Relaxed point defects in Pt2Ge3 (Pnma)

Each is one defect in a periodic cell, named by the atoms that it adds and removes. Nearby atoms may have rearranged, and its site needn't be the most stable one. Unless it was free, the lattice is the bulk crystal's, which may come from another functional.

One interstitial As atom (AsGe48Pt32), relaxed in r2SCAN with the lattice free:
81
Lattice="16.4173 -6.998 -0.0321 16.4295 -13.996 -6.268 -32.8345 27.9919 0.0642" pbc="T T T"
Pt 12.536 -6.125 -6.088
Ge 23.469 -14.824 -5.839
Ge 7.052 -4.424 -5.807
Ge 7.017 -0.83 -5.822
Ge -9.4 9.573 -5.79
Ge 18.28 -11.362 -5.716
Ge 1.908 -0.935 -5.673
Ge 1.908 2.681 -5.673
Ge -14.554 13.108 -5.652
Ge 11.882 -8.34 -5.23
Ge 11.882 -3.91 -5.23
Ge -4.447 6.15 -5.2
Ge -4.447 9.591 -5.2
Pt 21.812 -13.123 -4.955
Pt 16.568 -9.649 -5.038
Pt 0.29 0.873 -5.028
Pt 0.151 4.397 -5.006
Pt -16.245 14.869 -4.95
Pt 5.453 -2.638 -4.913
Pt 5.365 0.873 -4.925
Pt -10.964 11.381 -4.881
Pt 13.703 -9.78 -4.438
Pt 8.27 -2.599 -4.354
Pt -2.714 4.528 -4.406
Pt -2.812 7.871 -4.362
Pt 8.4 -6.125 -4.328
Pt -8.088 7.871 -4.315
Pt -8.147 11.342 -4.322
Ge 20.256 -11.352 -4.136
Ge 3.844 -0.919 -4.09
Ge 3.844 2.665 -4.09
Ge -12.578 13.098 -4.071
As 13.539 -6.125 -3.858
Ge 9.99 -7.962 -3.625
Ge 15.293 -7.878 -3.612
Ge 9.99 -4.289 -3.625
Ge -1.124 2.626 -3.58
Ge -6.421 6.098 -3.64
Ge -6.421 9.643 -3.64
Ge -1.074 6.183 -3.473
Ge -17.492 16.557 -3.441
Ge 17.572 -9.604 -2.754
Ge 1.306 0.873 -2.756
Ge 1.155 4.352 -2.721
Ge -15.103 14.869 -2.672
Ge 6.281 0.873 -2.562
Ge 6.455 -2.604 -2.531
Ge -9.963 11.348 -2.499
Ge -10.11 14.869 -2.532
Ge -4.138 7.871 -2.297
Ge -3.68 4.387 -2.127
Ge -20.098 18.353 -2.095
Pt 8.07 -4.483 -1.86
Pt 8.069 -0.733 -1.854
Pt 2.815 -0.957 -1.805
Pt 2.815 2.703 -1.805
Pt -8.348 9.477 -1.822
Pt -13.572 13.012 -1.78
Pt -8.347 13.227 -1.828
Pt -13.572 16.726 -1.78
Ge 12.401 -6.125 -1.733
Pt 16.309 -7.798 -1.295
Pt 10.999 -4.173 -1.287
Pt -0.108 2.545 -1.262
Pt -5.436 5.92 -1.289
Pt -5.436 9.821 -1.289
Pt -0.029 6.096 -1.211
Pt -16.446 16.644 -1.179
Pt -21.835 19.915 -1.223
Ge 4.484 -2.609 -0.968
Ge 4.333 0.873 -0.978
Ge -12.082 14.869 -0.96
Ge -11.933 11.353 -0.936
Ge -1.746 4.326 -0.551
Ge -1.584 7.871 -0.562
Ge 14.594 -6.125 -0.51
Ge -18.163 18.414 -0.519
Ge 9.168 -2.612 -0.448
Ge -7.249 11.356 -0.416
Ge -6.897 7.871 -0.307
Ge -23.374 21.867 -0.322
